Relaxed structures from a DFT study of interstitial H in a stack of monoclinic HfO2(010) between Mo(110) electrodes with 5.6 more O per nm²

They can include metastable forms and reference structures, such as a clean host or a free molecule. Learned potentials proposed many of the starting structures, and made any amorphous part.

A periodic cell (HHf56Mo75O124), relaxed in HSE06:
256
Lattice="10.59 0 0 -1.6816 10.0883 0 -0.1836 -0.7258 30.254" pbc="T T T"
Mo 7.848 5.65 0.046
Mo 7.581 0.505 0.119
Mo 4.961 2.494 0.079
Mo 7.622 3.082 0.113
Mo -0.074 6.482 0.101
Mo 8.098 8.337 0.085
Mo 0.172 9.134 0.148
Mo -0.18 3.834 0.152
Mo 3.742 3.44 2.144
Mo 3.984 6.124 2.134
Mo 4.217 8.792 2.125
Mo 0.763 0.049 2.172
Mo 3.473 0.721 2.183
Mo 6.163 1.387 2.166
Mo 8.948 2.093 2.249
Mo 1.003 2.719 2.192
Mo 9.131 4.779 2.25
Mo 1.287 5.455 2.236
Mo 6.655 6.78 2.228
Mo -1.178 7.418 2.232
Mo 1.518 8.1 2.219
Mo 6.98 9.498 2.158
Mo 6.44 4.102 2.258
Mo 7.404 0.407 4.382
Mo 10.099 1.07 4.397
Mo 2.239 1.749 4.391
Mo 4.939 2.422 4.366
Mo 7.657 3.1 4.392
Mo -0.207 3.763 4.422
Mo 2.506 4.469 4.389
Mo 5.19 5.112 4.412
Mo 7.932 5.786 4.423
Mo 2.777 7.152 4.385
Mo 5.467 7.806 4.396
Mo 8.197 8.477 4.443
Mo 0.3 9.136 4.424
Mo 3.009 9.811 4.375
Mo 0.055 6.457 4.451
Mo 6.165 1.389 6.509
Mo 6.408 4.098 6.531
Mo 0.775 0.053 6.649
Mo 3.483 0.766 6.563
Mo 8.913 2.071 6.592
Mo 1.029 2.76 6.55
Mo 3.708 3.436 6.613
Mo 9.181 4.785 6.611
Mo 1.287 5.473 6.61
Mo 6.698 6.798 6.636
Mo 4.245 8.796 6.587
Mo 6.968 9.479 6.624
Mo 3.993 6.129 6.661
Mo -1.19 7.437 6.688
Mo 1.569 8.184 6.66
Mo 4.994 2.433 8.63
Mo 7.297 0.375 8.681
Mo 7.637 2.957 8.7
Mo 7.819 5.589 8.679
Mo 0.288 9.205 8.69
Mo 4.74 -0.167 8.847
Mo 10.169 1.263 8.759
Mo 2.222 1.74 8.775
Mo -0.171 3.908 8.816
Mo 2.375 4.295 8.797
Mo 5.297 5.053 8.807
Mo 2.752 7.207 8.834
Mo 5.603 7.814 8.842
Mo 0.146 6.543 8.909
Mo 8.027 8.609 8.948
O 3.532 5.421 9.98
O 9.423 5.443 10.119
O -0.837 8.049 10.113
O 9.962 0.051 10.32
O -0.247 2.641 10.492
O 2.391 2.908 10.507
O 4.271 7.678 10.496
O 2.148 0.238 10.633
O 5.014 2.856 10.619
O 6.537 5.29 10.569
O 1.437 7.152 10.613
O 6.894 7.922 10.582
O 7.317 0.284 10.74
O 7.762 2.912 10.66
O 4.755 -0.099 10.753
Hf 3.719 1.457 11.418
Hf 8.883 1.373 11.467
Hf 8.052 6.412 11.482
Hf 2.972 6.451 11.679
Hf 0.218 8.693 11.846
Hf 5.459 8.771 11.938
Hf 0.996 3.441 11.953
Hf 6.343 3.625 11.951
O 2.61 4.716 12.61
O 7.962 4.808 12.715
O 8.758 -0.255 12.801
H 3.431 -0.21 12.818
O -1.202 7.378 12.829
O -0.39 2.263 13.035
O 2.252 2.229 13.065
O 4.888 2.3 13.072
O 7.54 2.316 13.14
O 6.729 7.317 13.078
O 4.095 7.401 13.093
O 1.486 7.498 13.118
O 0.969 -0.317 13.348
O 0.062 4.775 13.281
O 5.284 4.819 13.315
O 6.123 -0.249 13.416
Hf 3.665 3.683 14.09
Hf 8.972 3.684 14.084
Hf 8.14 8.719 14.057
Hf 2.869 8.738 14.214
Hf 0.153 6.439 14.509
Hf 5.46 6.456 14.541
Hf 0.977 1.365 14.557
Hf 6.258 1.44 14.558
O 3.709 5.415 15.218
O 9.042 5.408 15.21
O 9.882 0.323 15.253
O 4.511 0.383 15.252
O 2.403 2.788 15.585
O 7.715 2.812 15.621
O -1.044 7.822 15.616
O 1.582 7.829 15.645
O 6.882 7.845 15.597
O -0.235 2.791 15.655
O 5.046 2.828 15.682
O 4.217 7.859 15.678
O 7.196 0.362 16.038
O 1.072 5.387 15.987
O 6.379 5.392 16.012
O 1.904 0.348 16.053
Hf 3.615 1.433 16.736
Hf 8.93 1.412 16.695
Hf 2.796 6.442 16.721
Hf 8.1 6.46 16.689
Hf 1.037 3.668 17.131
Hf 6.35 3.676 17.148
Hf 0.211 8.704 17.143
Hf 5.518 8.728 17.152
O 3.615 -0.32 17.832
O 8.913 -0.312 17.828
O 2.772 4.713 17.811
O 8.078 4.733 17.81
O -0.383 2.291 18.185
O 4.911 2.292 18.205
O -1.221 7.343 18.169
O 4.074 7.336 18.196
O 2.255 2.295 18.271
O 7.559 2.293 18.272
O 1.427 7.324 18.282
O 6.726 7.333 18.265
O 0.133 4.729 18.628
O 5.424 4.732 18.64
O 0.98 -0.325 18.652
O 6.272 -0.325 18.653
Hf 3.696 3.686 19.317
Hf 8.99 3.682 19.299
Hf 2.853 8.721 19.311
Hf 8.153 8.722 19.306
Hf 0.982 1.405 19.747
Hf 6.285 1.412 19.748
Hf 5.437 6.465 19.743
Hf 0.147 6.449 19.752
O 4.551 0.36 20.428
O 9.845 0.365 20.418
O 3.7 5.418 20.413
O 8.996 5.418 20.401
O 2.421 2.792 20.798
O 7.713 2.804 20.782
O 1.576 7.85 20.799
O 6.867 7.856 20.787
O -0.23 2.802 20.864
O 5.064 2.8 20.867
O -1.069 7.841 20.872
O 4.222 7.839 20.894
O 7.201 0.368 21.25
O 1.064 5.406 21.243
O 6.353 5.419 21.234
O 1.903 0.366 21.257
Hf 3.635 1.408 21.913
Hf 8.932 1.427 21.909
Hf 2.789 6.468 21.926
Hf 8.081 6.473 21.902
Hf 1.059 3.657 22.344
Hf 6.349 3.684 22.328
Hf 0.219 8.715 22.351
Hf 5.498 8.725 22.357
O 8.922 -0.302 23.035
O 2.788 4.724 23.01
O 8.082 4.736 22.986
O 3.623 -0.308 23.057
O -0.364 2.279 23.392
O 4.914 2.288 23.384
O 7.565 2.298 23.432
O 1.423 7.334 23.448
O 6.713 7.338 23.448
O -1.223 7.354 23.401
O 4.058 7.35 23.442
O 2.275 2.287 23.492
O 6.249 -0.307 23.839
O 0.148 4.726 23.823
O 5.429 4.725 23.833
O 1.016 -0.315 23.874
Hf 3.693 3.676 24.494
Hf 8.995 3.694 24.474
Hf 8.176 8.755 24.492
Hf 2.862 8.763 24.55
Hf 6.264 1.443 24.93
Hf 0.157 6.433 24.932
Hf 5.447 6.445 24.949
Hf 1.027 1.389 25.015
O 3.731 5.357 25.649
O 9.01 5.422 25.599
O 9.951 0.317 25.712
O 4.608 0.359 25.758
O 7.677 2.863 25.91
O 1.597 7.791 25.947
O 6.924 7.867 25.934
O -0.272 2.803 26.02
O 5.07 2.817 26.036
O 2.378 2.858 26.013
O -1.021 7.841 26.129
O 4.253 7.763 26.206
O 7.289 0.338 26.293
O 6.401 5.471 26.43
O 2.09 0.35 26.506
O 1.028 5.404 26.465
Hf 8.87 1.513 27.069
Hf 2.786 6.354 27.149
Hf 8.141 6.5 27.147
Hf 3.672 1.669 27.179
Hf 5.673 8.757 27.406
Hf 6.405 3.743 27.549
Hf 0.308 8.64 27.476
Hf 0.86 3.617 27.62
O 8.047 4.85 28.271
O 8.68 -0.091 28.422
O 7.402 2.211 28.354
O -0.46 2.201 28.538
O 2.158 2.349 28.544
O 4.717 3.05 28.538
O 6.796 7.393 28.514
O 2.004 7.789 28.474
O 2.158 4.931 28.559
O -0.886 7.216 28.711
O 3.91 0.488 28.896
O 4.215 6.054 28.888
O 1.111 -0.273 28.964
O 4.505 8.787 29.083
Mo 9.92 0.397 30.082
Mo 2.139 1.013 30.214
Mo 2.148 3.665 30.243
Mo 5.01 4.478 30.202
Mo 2.462 6.351 30.181
Mo 5.4 7.068 30.204
Mo 2.658 9.002 30.215

A periodic cell (HHf56Mo75O124), relaxed in HSE06:
256
Lattice="10.59 0 0 -1.6816 10.0883 0 -0.1836 -0.7258 30.254" pbc="T T T"
Mo 7.866 5.647 0.032
Mo 7.594 0.494 0.12
Mo 4.978 2.489 0.082
Mo 7.645 3.083 0.111
Mo -0.054 6.474 0.101
Mo 8.114 8.321 0.08
Mo 0.194 9.12 0.144
Mo -0.168 3.825 0.153
Mo 3.767 3.432 2.143
Mo 4.011 6.113 2.135
Mo 4.231 8.785 2.127
Mo 0.787 0.038 2.166
Mo 3.493 0.714 2.184
Mo 6.187 1.381 2.157
Mo 1.029 2.708 2.195
Mo 9.149 4.77 2.245
Mo 1.31 5.447 2.238
Mo 6.671 6.778 2.232
Mo -1.162 7.409 2.23
Mo 1.538 8.092 2.22
Mo 7.004 9.489 2.151
Mo 8.973 2.083 2.251
Mo 6.47 4.094 2.257
Mo 7.428 0.402 4.396
Mo 10.118 1.064 4.4
Mo 2.264 1.743 4.394
Mo 4.964 2.414 4.376
Mo 7.68 3.1 4.381
Mo -0.187 3.755 4.431
Mo 2.525 4.458 4.388
Mo 5.205 5.095 4.404
Mo 7.947 5.772 4.431
Mo 0.061 6.439 4.436
Mo 2.794 7.146 4.408
Mo 5.499 7.79 4.386
Mo 8.219 8.472 4.434
Mo 0.317 9.125 4.424
Mo 3.041 9.802 4.363
Mo 6.223 1.378 6.504
Mo 1.081 2.752 6.535
Mo 3.521 0.738 6.592
Mo 8.939 2.067 6.606
Mo 3.752 3.426 6.639
Mo 6.431 4.09 6.56
Mo 9.191 4.777 6.622
Mo 1.302 5.445 6.633
Mo 3.997 6.119 6.647
Mo 6.699 6.776 6.599
Mo 1.544 8.134 6.629
Mo 4.266 8.821 6.621
Mo 6.979 9.439 6.626
Mo 0.794 0.03 6.667
Mo -1.175 7.426 6.673
Mo 3.108 9.831 8.642
Mo 10.192 1.306 8.67
Mo 5.057 2.358 8.69
Mo 7.599 2.941 8.685
Mo 7.887 5.633 8.723
Mo 0.278 9.19 8.74
Mo 7.445 0.417 8.809
Mo 2.264 1.73 8.771
Mo -0.192 3.907 8.834
Mo 2.43 4.308 8.782
Mo 5.304 5.114 8.818
Mo 2.715 7.211 8.848
Mo 5.507 7.739 8.841
Mo 8.035 8.43 8.908
Mo 0.085 6.574 8.952
O 9.318 0.08 9.954
O 3.572 5.453 9.996
O 9.437 5.42 10.169
O -0.876 8.118 10.197
O 4.066 7.934 10.417
O -0.247 2.525 10.503
O 2.384 2.927 10.488
O 1.41 7.073 10.549
O 2.13 0.284 10.578
O 5.008 2.825 10.638
O 6.563 5.289 10.56
O 6.8 7.878 10.559
O 7.754 2.951 10.668
O 7.009 0.38 10.866
Hf 8.785 1.423 11.521
Hf 3.667 1.499 11.453
Hf 8.065 6.457 11.518
Hf 2.93 6.429 11.711
Hf 0.963 3.433 11.946
Hf 6.33 3.656 11.967
Hf 0.342 8.792 12.018
Hf 5.42 8.777 11.958
O 2.242 9.672 12.213
O 2.625 4.651 12.573
O 8.741 -0.269 12.704
O 7.961 4.83 12.715
O -1.164 7.405 12.896
O 2.243 2.178 13.012
O -0.45 2.294 13.025
O 4.121 7.397 13.033
O 0.735 -0.152 13.147
O 4.879 2.31 13.072
O 7.524 2.326 13.133
O 1.535 7.208 13.072
O 6.754 7.325 13.081
O 0.065 4.754 13.295
O 5.283 4.836 13.316
O 6.231 -0.287 13.528
H 0.89 9.172 13.94
Hf 8.125 8.734 14.032
Hf 3.667 3.691 14.102
Hf 8.965 3.714 14.105
Hf 2.755 8.795 14.104
Hf 0.935 1.36 14.545
Hf 0.164 6.463 14.507
Hf 6.245 1.425 14.574
Hf 5.437 6.492 14.55
O 9.835 0.334 15.227
O 4.469 0.418 15.21
O 3.705 5.415 15.204
O 9.039 5.422 15.223
O -0.247 2.788 15.649
O 2.383 2.792 15.552
O 7.701 2.819 15.619
O -1.065 7.859 15.607
O 6.862 7.864 15.592
O 5.027 2.844 15.689
O 1.578 7.797 15.659
O 4.209 7.845 15.685
O 1.069 5.378 15.988
O 6.367 5.406 16.008
O 1.849 0.373 16.066
O 7.159 0.394 16.093
Hf 3.596 1.439 16.722
Hf 8.914 1.417 16.705
Hf 2.797 6.457 16.703
Hf 8.087 6.477 16.681
Hf 1.033 3.679 17.122
Hf 6.34 3.688 17.142
Hf 0.207 8.704 17.122
Hf 5.494 8.725 17.14
O 3.616 -0.316 17.806
O 8.915 -0.313 17.817
O 2.771 4.711 17.802
O 8.07 4.744 17.806
O -0.394 2.296 18.184
O 4.902 2.294 18.201
O -1.224 7.346 18.162
O 4.064 7.339 18.206
O 2.247 2.298 18.265
O 7.552 2.305 18.274
O 1.422 7.332 18.287
O 6.716 7.338 18.263
O 0.128 4.731 18.63
O 5.418 4.737 18.642
O 0.984 -0.329 18.658
O 6.267 -0.327 18.666
Hf 3.688 3.691 19.305
Hf 8.981 3.692 19.291
Hf 2.841 8.727 19.301
Hf 8.147 8.727 19.295
Hf 0.975 1.406 19.736
Hf 6.274 1.416 19.74
Hf 0.142 6.456 19.744
Hf 5.427 6.473 19.737
O 4.535 0.368 20.42
O 9.834 0.37 20.41
O 3.693 5.421 20.412
O 8.988 5.425 20.398
O 2.414 2.797 20.795
O 7.707 2.81 20.782
O 1.57 7.856 20.802
O 6.861 7.862 20.785
O -0.236 2.805 20.864
O 5.058 2.803 20.869
O -1.075 7.845 20.872
O 4.214 7.843 20.898
O 1.058 5.412 21.243
O 6.347 5.425 21.236
O 1.892 0.374 21.261
O 7.191 0.377 21.253
Hf 3.63 1.414 21.905
Hf 8.928 1.431 21.9
Hf 2.785 6.472 21.92
Hf 8.077 6.477 21.895
Hf 1.056 3.66 22.334
Hf 6.346 3.687 22.32
Hf 0.216 8.718 22.342
Hf 5.494 8.729 22.348
O 8.921 -0.298 23.031
O 2.786 4.728 23.01
O 8.08 4.74 22.984
O 3.622 -0.304 23.055
O -0.366 2.28 23.392
O 4.911 2.289 23.385
O 7.563 2.302 23.433
O 6.709 7.344 23.449
O -1.225 7.356 23.401
O 4.055 7.351 23.445
O 2.271 2.292 23.493
O 1.42 7.339 23.451
O 6.248 -0.307 23.841
O 0.147 4.726 23.822
O 5.427 4.726 23.834
O 1.015 -0.315 23.876
Hf 3.691 3.678 24.488
Hf 8.993 3.695 24.466
Hf 2.859 8.766 24.542
Hf 8.173 8.758 24.482
Hf 6.264 1.444 24.924
Hf 0.157 6.432 24.925
Hf 5.445 6.447 24.943
Hf 1.024 1.392 25.007
O 9.009 5.422 25.596
O 9.95 0.318 25.711
O 3.73 5.357 25.651
O 4.609 0.36 25.76
O 7.678 2.862 25.911
O 1.6 7.792 25.948
O 6.927 7.867 25.934
O -0.271 2.805 26.022
O 5.072 2.817 26.037
O 2.38 2.858 26.017
O -1.021 7.839 26.131
O 4.256 7.761 26.212
O 7.29 0.342 26.296
O 6.402 5.473 26.431
O 2.091 0.35 26.505
O 1.029 5.406 26.466
Hf 8.876 1.513 27.067
Hf 2.787 6.356 27.144
Hf 8.142 6.497 27.139
Hf 3.677 1.666 27.176
Hf 5.68 8.758 27.399
Hf 6.412 3.739 27.538
Hf 0.309 8.64 27.461
Hf 0.87 3.613 27.615
O 8.056 4.844 28.265
O 8.691 -0.094 28.421
O 7.412 2.211 28.356
O -0.446 2.196 28.538
O 2.169 2.347 28.548
O 4.733 3.046 28.541
O 6.802 7.39 28.515
O 2 7.787 28.482
O 2.167 4.929 28.56
O -0.88 7.215 28.72
O 3.919 0.487 28.904
O 4.225 6.05 28.886
O 1.132 -0.28 28.967
O 4.515 8.782 29.082
Mo 9.933 0.396 30.08
Mo 2.155 1.008 30.217
Mo 2.167 3.658 30.245
Mo 5.022 4.479 30.2
Mo 2.484 6.348 30.175
Mo 5.411 7.068 30.198
Mo 2.676 8.993 30.217

A periodic cell (HHf56Mo75O124), relaxed in HSE06:
256
Lattice="10.59 0 0 -1.6816 10.0883 0 -0.1836 -0.7258 30.254" pbc="T T T"
Mo 2.352 4.387 -0.001
Mo 7.861 5.652 0.034
Mo 7.584 0.496 0.117
Mo 4.965 2.49 0.077
Mo 7.631 3.085 0.108
Mo -0.193 3.837 0.147
Mo -0.064 6.473 0.097
Mo 8.103 8.329 0.086
Mo 0.172 9.129 0.142
Mo 6.172 1.384 2.147
Mo 3.751 3.436 2.141
Mo 3.998 6.117 2.13
Mo 4.22 8.788 2.116
Mo 0.772 0.045 2.164
Mo 3.477 0.717 2.176
Mo 8.958 2.089 2.244
Mo 1.016 2.71 2.188
Mo 6.454 4.098 2.25
Mo 9.136 4.773 2.244
Mo 1.297 5.449 2.228
Mo 6.658 6.776 2.225
Mo -1.176 7.411 2.227
Mo 1.524 8.096 2.215
Mo 6.988 9.49 2.15
Mo 7.411 0.407 4.381
Mo 10.105 1.068 4.391
Mo 2.252 1.751 4.379
Mo 4.949 2.416 4.366
Mo 7.663 3.1 4.375
Mo -0.198 3.76 4.426
Mo 2.516 4.461 4.38
Mo 5.192 5.099 4.399
Mo 7.931 5.773 4.427
Mo 0.049 6.441 4.427
Mo 2.778 7.144 4.395
Mo 5.48 7.791 4.383
Mo 8.197 8.471 4.422
Mo 0.303 9.129 4.413
Mo 3.028 9.808 4.354
Mo 6.211 1.382 6.497
Mo 1.07 2.756 6.525
Mo 0.773 0.033 6.635
Mo 3.511 0.745 6.578
Mo 8.92 2.059 6.596
Mo 3.738 3.433 6.63
Mo 6.411 4.086 6.55
Mo 9.18 4.768 6.612
Mo 1.285 5.453 6.642
Mo 3.978 6.125 6.649
Mo 6.678 6.775 6.602
Mo 1.53 8.135 6.605
Mo 4.249 8.818 6.599
Mo 6.963 9.443 6.606
Mo -1.191 7.419 6.667
Mo 10.188 1.286 8.642
Mo 3.055 9.845 8.604
Mo 5.042 2.369 8.699
Mo 7.587 2.939 8.668
Mo 7.866 5.622 8.702
Mo 0.261 9.197 8.69
Mo 7.409 0.393 8.81
Mo 2.244 1.742 8.753
Mo -0.193 3.886 8.821
Mo 2.439 4.286 8.788
Mo 5.289 5.093 8.802
Mo 5.464 7.784 8.815
Mo 0.078 6.529 8.883
Mo 2.715 7.236 8.858
Mo 7.99 8.433 8.872
O 9.308 0.078 9.939
O 3.569 5.441 10.02
O -0.909 8.099 10.15
O 9.433 5.415 10.156
O -0.25 2.518 10.525
O 2.393 2.881 10.535
O 4.098 7.881 10.525
O 6.539 5.274 10.576
O 1.396 7.065 10.637
O 6.824 7.862 10.566
O 2.093 0.23 10.653
O 4.998 2.76 10.676
O 7.758 2.949 10.67
O 7.037 0.364 10.931
Hf 3.64 1.449 11.467
Hf 8.797 1.414 11.493
Hf 8.07 6.431 11.471
Hf 2.975 6.418 11.71
Hf 0.387 8.568 11.742
Hf 0.971 3.431 11.92
Hf 6.331 3.633 11.936
Hf 5.496 8.734 11.937
O 2.096 9.673 12.45
O 2.621 4.669 12.611
O 7.965 4.819 12.718
O 7.271 9.781 12.666
O -1.167 7.429 12.831
O -0.402 2.249 13.056
O 2.235 2.2 13.062
O 4.882 2.284 13.104
O 7.547 2.309 13.134
O 6.768 7.31 13.118
O 4.146 7.376 13.078
O 1.518 7.327 13.156
O 0.063 4.746 13.302
O 5.294 4.814 13.334
O -0.489 9.715 13.539
O 6.328 -0.315 13.554
Hf 3.681 3.69 14.098
Hf 8.948 3.712 14.087
Hf 8.12 8.681 14.094
Hf 2.906 8.764 14.136
H 0.028 9.365 14.281
Hf 0.169 6.421 14.512
Hf 6.269 1.437 14.573
Hf 0.944 1.521 14.62
Hf 5.465 6.457 14.565
O 4.508 0.393 15.221
O 9.868 0.364 15.217
O 3.71 5.417 15.225
O 9.026 5.427 15.214
O 2.383 2.817 15.589
O 7.705 2.818 15.617
O -1.029 7.852 15.603
O 1.592 7.88 15.622
O 6.895 7.86 15.612
O -0.249 2.846 15.694
O 5.034 2.834 15.707
O 4.244 7.842 15.697
O 1.895 0.365 16.026
O 1.075 5.416 16.011
O 6.381 5.401 16.035
O 7.18 0.394 16.104
Hf 3.626 1.437 16.733
Hf 8.921 1.418 16.72
Hf 2.805 6.48 16.714
Hf 8.104 6.461 16.715
Hf 1.047 3.711 17.178
Hf 6.348 3.679 17.163
Hf 0.224 8.716 17.155
Hf 5.513 8.734 17.169
O 3.626 -0.303 17.825
O 8.932 -0.31 17.824
O 2.781 4.742 17.822
O 8.088 4.737 17.819
O -0.377 2.307 18.198
O 4.915 2.295 18.211
O 4.076 7.349 18.208
O -1.21 7.358 18.167
O 2.263 2.31 18.267
O 7.567 2.303 18.281
O 1.431 7.344 18.28
O 6.732 7.34 18.271
O 5.434 4.739 18.65
O 0.993 -0.31 18.652
O 6.283 -0.32 18.674
O 0.137 4.75 18.65
Hf 3.705 3.698 19.326
Hf 8.994 3.691 19.322
Hf 2.86 8.733 19.326
Hf 8.162 8.733 19.318
Hf 0.989 1.417 19.756
Hf 6.289 1.422 19.763
Hf 0.155 6.471 19.771
Hf 5.441 6.475 19.756
O 4.553 0.373 20.432
O 9.85 0.378 20.418
O 3.708 5.428 20.421
O 9.001 5.436 20.407
O 2.424 2.803 20.795
O 7.718 2.814 20.787
O 1.581 7.86 20.8
O 6.872 7.867 20.788
O -0.226 2.814 20.869
O 5.068 2.812 20.871
O -1.064 7.858 20.873
O 4.225 7.851 20.897
O 1.068 5.418 21.248
O 6.359 5.429 21.239
O 1.906 0.376 21.259
O 7.206 0.379 21.257
Hf 3.637 1.42 21.924
Hf 8.937 1.435 21.922
Hf 2.794 6.478 21.939
Hf 8.084 6.485 21.915
Hf 6.353 3.694 22.339
Hf 1.063 3.668 22.354
Hf 0.225 8.729 22.364
Hf 5.502 8.735 22.367
O 8.929 -0.295 23.037
O 2.793 4.732 23.012
O 8.087 4.745 22.989
O 3.629 -0.299 23.059
O -0.359 2.29 23.395
O 4.921 2.296 23.385
O 7.571 2.305 23.431
O 1.43 7.343 23.448
O 6.719 7.347 23.449
O -1.215 7.365 23.399
O 4.065 7.359 23.442
O 2.279 2.294 23.487
O 6.253 -0.298 23.838
O 0.154 4.736 23.824
O 5.435 4.735 23.833
O 1.022 -0.303 23.875
Hf 3.7 3.681 24.502
Hf 9.003 3.703 24.483
Hf 8.186 8.762 24.501
Hf 2.871 8.769 24.561
Hf 6.27 1.45 24.936
Hf 0.166 6.44 24.941
Hf 1.036 1.4 25.027
Hf 5.455 6.452 24.957
O 3.738 5.365 25.648
O 9.017 5.432 25.599
O 9.959 0.325 25.713
O 4.617 0.366 25.758
O 7.682 2.868 25.907
O 1.603 7.796 25.945
O 6.931 7.872 25.934
O -0.267 2.812 26.027
O 5.076 2.825 26.032
O 2.389 2.862 26.003
O -1.014 7.852 26.12
O 4.257 7.772 26.199
O 7.298 0.34 26.286
O 6.408 5.476 26.427
O 2.095 0.355 26.502
O 1.034 5.408 26.466
Hf 8.874 1.516 27.071
Hf 3.675 1.678 27.184
Hf 2.79 6.355 27.154
Hf 8.152 6.509 27.154
Hf 5.678 8.762 27.409
Hf 0.314 8.646 27.479
Hf 0.85 3.629 27.645
Hf 6.412 3.749 27.55
O 7.401 2.208 28.345
O 8.058 4.847 28.259
O 8.686 -0.091 28.416
O -0.459 2.195 28.543
O 2.159 2.354 28.539
O 4.723 3.051 28.531
O 6.798 7.391 28.509
O 2.008 7.79 28.469
O 2.16 4.934 28.564
O -0.881 7.219 28.691
O 3.912 0.486 28.89
O 4.221 6.054 28.875
O 1.113 -0.271 28.96
O 4.505 8.789 29.076
Mo 9.922 0.396 30.083
Mo 2.143 1.011 30.215
Mo 5.014 4.473 30.194
Mo 2.479 6.351 30.178
Mo 5.402 7.065 30.2
Mo 2.659 8.994 30.212
